Relaxed structures: C2/m Zn2V2O7(110) on I4/mmm Li2CN2(213)

3 cells of Zn2V2O7(110) on 2 of Li2CN2(213), with [001] along [11-1]; the film is strained by +2.1% and +1.5% in the plane and −2.0% along its normal. The learned potential PET-MAD placed the film on the substrate, for up to three pairs of terminations. DFT then relaxed up to 6 Å on each side of the interface, with the rest of the substrate held and the rest of the film rigid, and the same atoms of each slab alone.

The interface (26 C, 52 Li, 52 N, 84 O, 24 V and 24 Zn atoms), relaxed in r2SCAN+rVV10:
262
Lattice="5.0642 0 0 -2.4548 16.0464 0 0 0 51.2" pbc="T T F"
N 2.019 3.147 6.621
N 3.323 11.17 6.621
Li 3.424 4.473 6.767
Li -0.336 12.496 6.767
C 0.932 3.245 7.137
C 2.237 11.268 7.137
Li 3.363 2.143 7.515
Li -0.396 10.166 7.515
N -0.184 3.351 7.678
N 1.121 11.374 7.678
N 3.321 6.058 7.967
N -0.439 14.081 7.967
Li -0.365 7.344 8.329
Li 0.939 15.367 8.329
C 2.254 6.221 8.53
C -1.506 14.244 8.53
Li -0.281 4.945 8.873
Li 1.024 12.968 8.873
N 1.178 6.385 9.107
N 2.483 14.408 9.107
N 3.342 1.079 9.251
N -0.417 9.103 9.251
Li -0.222 2.509 9.526
Li 1.083 10.532 9.526
C 2.299 1.257 9.875
C 3.604 9.281 9.875
Li 4.838 0.033 10.266
Li 1.078 8.056 10.266
N 1.26 1.434 10.495
N 2.564 9.457 10.495
N -0.398 4.144 10.766
N 0.906 12.168 10.766
Li 1.063 5.577 10.977
Li 2.367 13.6 10.977
C 3.607 4.336 11.349
C -0.152 12.359 11.349
Li 1.083 3.111 11.684
Li 2.388 11.134 11.684
N 2.545 4.527 11.93
N -1.215 12.55 11.93
N 0.905 7.265 12.149
N 2.21 15.288 12.149
Li 1.073 0.649 12.395
Li 2.377 8.672 12.395
C -0.155 7.437 12.749
C 1.15 15.46 12.749
Li 2.377 6.202 13.104
Li -1.382 14.225 13.104
N 3.85 7.609 13.35
N 0.09 15.633 13.35
N 0.905 2.323 13.568
N 2.21 10.347 13.568
Li 2.377 3.731 13.814
Li -1.382 11.754 13.814
C -0.155 2.496 14.168
C 1.15 10.519 14.168
Li 2.377 1.26 14.523
Li -1.382 9.284 14.523
N 3.849 2.668 14.769
N 0.09 10.691 14.769
N 2.21 5.405 14.987
N -1.549 13.428 14.987
Li 3.682 6.813 15.233
Li -0.077 14.836 15.233
C 1.15 5.578 15.588
C 2.455 13.601 15.588
Li 3.682 4.342 15.942
Li -0.077 12.366 15.942
N 0.09 5.75 16.188
N 1.395 13.773 16.188
N 2.21 0.464 16.407
N 3.515 8.487 16.407
Li 3.682 1.872 16.652
Li -0.077 9.895 16.652
C 1.15 0.636 17.007
C 2.455 8.66 17.007
Li -0.077 7.424 17.362
Li 1.227 15.448 17.362
N 0.09 0.809 17.607
N 1.395 8.832 17.607
N 3.515 3.546 17.826
N -0.245 11.569 17.826
Li -0.077 4.954 18.071
Li 1.227 12.977 18.071
C 2.455 3.719 18.426
C -1.305 11.742 18.426
Li -0.077 2.483 18.781
Li 1.227 10.506 18.781
N 1.395 3.891 19.026
N 2.7 11.914 19.026
N -0.286 6.621 19.239
N 1.101 14.652 19.248
Li 5.012 0.017 19.488
Li 1.12 8.068 19.485
C 3.714 6.85 19.811
C 0.041 14.846 19.836
Li 1.248 5.595 20.171
Li 2.596 13.592 20.191
N 2.651 7.075 20.381
N -1.019 15.043 20.423
N -0.188 1.712 20.662
N 0.857 9.793 20.665
Li 1.319 3.085 20.879
Li 2.473 11.116 20.942
C 3.867 1.848 21.342
C -0.163 9.857 21.348
Li 1.316 0.675 21.569
Li 2.3 8.673 21.551
N 2.844 1.979 22.017
N 1.214 4.711 22
N -1.193 9.932 22.025
N 2.468 12.798 22.074
Li 2.527 6.248 22.337
Li -1.157 14.236 22.312
C 0.095 4.913 22.469
C 1.349 12.944 22.566
Li 2.697 3.795 22.849
N 4.054 5.122 22.933
Li -1.136 11.716 23.052
N 0.247 13.093 23.071
N 1.72 7.886 23.253
N 0.979 0.048 23.368
Li 2.699 1.001 23.829
Li 3.351 8.858 23.766
C 0.775 7.832 23.997
C -2.239 15.704 24.211
N -0.232 7.72 24.723
Li -0.788 5.79 24.756
Li 0.801 13.652 24.849
N 2.075 15.225 25.073
O 2.475 5.693 25.373
O 0.078 10.628 25.436
O 3.278 1.458 25.715
O 2.583 9.657 25.749
O 2.077 12.449 25.728
O 0.247 4.337 25.885
O -0.318 14.874 25.919
Zn -0.715 8.904 26.138
V 1.534 10.906 26.183
Zn 4.068 3.002 26.541
Zn -1.984 13.974 26.474
V 1.606 5.102 26.594
V 0.779 15.952 26.551
O 2.721 4.114 27.537
O -0.786 12.756 27.534
O 0.966 6.492 27.554
O 1.952 15.14 27.638
O 2.199 0.504 27.97
O 0.166 2.416 27.973
O -0.902 8.454 28.012
O 1.204 10.802 27.986
V -0.045 11.918 28.73
V 0.092 7.284 28.824
V 1.174 1.511 28.941
Zn 3.433 4.194 29.432
Zn 2.704 9.5 29.354
O -0.815 6.05 29.534
Zn 1.923 14.894 29.542
O -1.253 11.089 29.577
O 0.821 13.081 29.706
O 1.465 7.933 29.752
O 2.299 2.511 29.873
O 0.198 0.609 30.002
O -0.248 3.263 30.605
O -1.003 8.438 30.617
O -1.791 13.806 30.583
O 2.064 5.068 30.726
O 0.469 15.688 30.708
O 1.331 10.371 30.765
Zn 3.56 1.566 31.085
Zn 2.741 6.914 31.085
Zn 1.923 12.263 31.085
V 1.116 3.847 31.5
V 0.298 9.196 31.5
V -0.52 14.544 31.5
O 2.035 2.778 32.446
O 1.216 8.127 32.446
O 0.398 13.476 32.446
O 0.209 4.766 32.684
O -0.609 10.115 32.684
O -1.427 15.464 32.684
O 4.266 1.405 32.921
O 3.448 6.754 32.921
O 2.63 12.103 32.921
V 0.12 0.337 33.868
V -0.698 5.686 33.868
V -1.516 11.035 33.868
Zn 2.741 2.619 34.282
Zn 1.923 7.968 34.282
Zn 1.105 13.316 34.282
O 3.435 4.476 34.633
O 2.617 9.825 34.633
O 1.799 15.174 34.633
O 1.463 1.015 34.795
O 0.645 6.364 34.795
O -0.174 11.713 34.795
O 4.049 1.6 35.501
O 3.23 6.948 35.501
O 2.412 12.297 35.501
O 1.257 3.488 35.664
O 0.439 8.837 35.664
O -0.38 14.186 35.664
Zn 1.952 5.345 36.014
Zn 1.134 10.694 36.014
Zn 0.316 16.042 36.014
V 0.327 2.277 36.429
V -0.491 7.626 36.429
V -1.309 12.975 36.429
O 1.246 1.209 37.375
O 0.427 6.558 37.375
O -0.391 11.906 37.375
O 4.484 3.197 37.613
O 3.666 8.546 37.613
O 2.848 13.894 37.613
O 2.659 5.184 37.85
O 1.841 10.533 37.85
O 1.023 15.882 37.85
V 3.577 4.116 38.797
V 2.759 9.465 38.797
V 1.941 14.814 38.797
Zn 1.952 1.049 39.211
Zn 1.134 6.398 39.211
Zn 0.316 11.747 39.211
O 2.646 2.907 39.562
O 1.828 8.255 39.562
O 1.01 13.604 39.562
O -0.193 4.766 39.76
O -1.012 10.115 39.76
O -1.83 15.464 39.76
O 3.146 0.057 40.467
O 0.454 1.956 40.451
O 2.328 5.405 40.467
O -0.364 7.305 40.451
O 1.51 10.754 40.467
O -1.182 12.653 40.451
Zn 1.193 3.749 40.934
Zn 0.375 9.098 40.934
Zn -0.444 14.447 40.934
V 4.425 0.949 41.296
V 3.607 6.298 41.296
V 2.789 11.647 41.296
O 3.547 2.118 42.251
O 2.729 7.467 42.251
O 1.91 12.816 42.251
O -0.71 5.318 42.376
O -1.528 10.667 42.376
O -2.346 16.016 42.376
O 1.439 3.648 42.992
O 0.621 8.997 42.992
O -0.197 14.346 42.992
V 2.68 2.617 43.688
V 1.862 7.966 43.688
V 1.044 13.314 43.688
Zn 0.216 4.852 43.991
Zn -0.602 10.201 43.991
Zn -1.42 15.55 43.991
O 2.007 1.218 44.391
O 1.189 6.566 44.391
O 0.371 11.915 44.391
O 3.796 3.529 44.568
O 2.978 8.878 44.568
O 2.16 14.226 44.568

The strained slab of C2/m Zn2V2O7(110) alone (84 O, 24 V and 24 Zn atoms), relaxed in r2SCAN+rVV10:
132
Lattice="5.0642 0 0 -2.4548 16.0464 0 0 0 33.6" pbc="T T F"
O 0.858 10.173 7.144
O -0.671 15.197 7.505
O 3.51 1.413 7.647
O 0.737 4.217 7.583
O 2.35 6.535 7.762
O 2.315 12.31 7.876
Zn 4.371 3.033 8.189
Zn -2.044 14.034 8.214
V 2.84 0.073 8.436
V 1.459 10.946 8.395
V 1.777 5.128 8.533
Zn 2.896 8.073 8.629
O 3.093 4.206 9.207
O 1.611 15.136 9.171
O 2.398 9.72 9.362
O 0.106 11.477 9.478
O -0.512 7.926 9.636
O 1.89 0.654 9.785
O 0.153 2.717 9.911
O 0.949 5.7 9.948
O -1.405 13.702 10.033
V -0.561 12.448 10.744
V 0.178 7.02 10.849
V 1.023 1.699 10.883
Zn 3.513 4.161 11.232
Zn 1.966 14.84 11.195
Zn 2.712 9.626 11.311
O 1.546 7.826 11.608
O 0.774 13.169 11.616
O 0.016 0.631 11.736
O 2.322 2.547 11.722
O -0.914 6.023 11.696
O -1.566 11.411 11.663
O -0.965 8.533 12.358
O -0.217 3.194 12.458
O -1.868 13.879 12.546
O 0.392 15.711 12.54
O 2.015 5.049 12.601
O 1.269 10.359 12.606
Zn 3.546 1.579 12.97
Zn 2.727 6.928 12.97
Zn 1.909 12.277 12.97
V 1.102 3.86 13.385
V 0.284 9.209 13.385
V -0.534 14.558 13.385
O 2.021 2.792 14.331
O 1.202 8.14 14.331
O 0.384 13.489 14.331
O 0.195 4.78 14.569
O -0.623 10.128 14.569
O -1.441 15.477 14.569
O 4.253 1.419 14.806
O 3.434 6.767 14.806
O 2.616 12.116 14.806
V 0.106 0.35 15.753
V -0.712 5.699 15.753
V -1.53 11.048 15.753
Zn 2.727 2.632 16.168
Zn 1.909 7.981 16.168
Zn 1.091 13.33 16.168
O 3.421 4.489 16.518
O 2.603 9.838 16.518
O 1.785 15.187 16.518
O 1.449 1.029 16.68
O 0.631 6.378 16.68
O -0.188 11.726 16.68
O 4.035 1.613 17.386
O 3.217 6.962 17.386
O 2.398 12.31 17.386
O 1.243 3.501 17.549
O 0.425 8.85 17.549
O -0.394 14.199 17.549
Zn 2.757 0.009 17.899
Zn 1.938 5.358 17.899
Zn 1.12 10.707 17.899
V 0.313 2.291 18.314
V -0.505 7.639 18.314
V -1.323 12.988 18.314
O 1.232 1.222 19.26
O 0.413 6.571 19.26
O -0.405 11.92 19.26
O 4.471 3.21 19.498
O 3.652 8.559 19.498
O 2.834 13.908 19.498
O 2.645 5.198 19.735
O 1.827 10.546 19.735
O 1.009 15.895 19.735
V 3.563 4.13 20.682
V 2.745 9.478 20.682
V 1.927 14.827 20.682
Zn 1.938 1.063 21.097
Zn 1.12 6.411 21.097
Zn 0.302 11.76 21.097
O 2.632 2.92 21.447
O 1.814 8.269 21.447
O 0.996 13.617 21.447
O -0.207 4.779 21.645
O -1.026 10.128 21.645
O -1.844 15.477 21.645
O 0.44 1.969 22.337
O -0.378 7.318 22.337
O -1.196 12.667 22.337
O 3.132 0.07 22.352
O 2.314 5.419 22.352
O 1.496 10.768 22.352
Zn 1.179 3.763 22.819
Zn 0.361 9.112 22.819
Zn -0.458 14.46 22.819
V 4.411 0.963 23.182
V 3.593 6.311 23.182
V 2.775 11.66 23.182
O 3.533 2.131 24.136
O 2.715 7.48 24.136
O 1.896 12.829 24.136
O -0.724 5.332 24.261
O -1.542 10.68 24.261
O -2.36 16.029 24.261
O 1.425 3.661 24.877
O 0.607 9.01 24.877
O -0.211 14.359 24.877
V 2.666 2.63 25.573
V 1.848 7.979 25.573
V 1.03 13.328 25.573
Zn 0.202 4.865 25.876
Zn -0.616 10.214 25.876
Zn -1.434 15.563 25.876
O 1.993 1.231 26.276
O 1.175 6.58 26.276
O 0.357 11.928 26.276
O 3.782 3.542 26.453
O 2.964 8.891 26.453
O 2.146 14.24 26.453
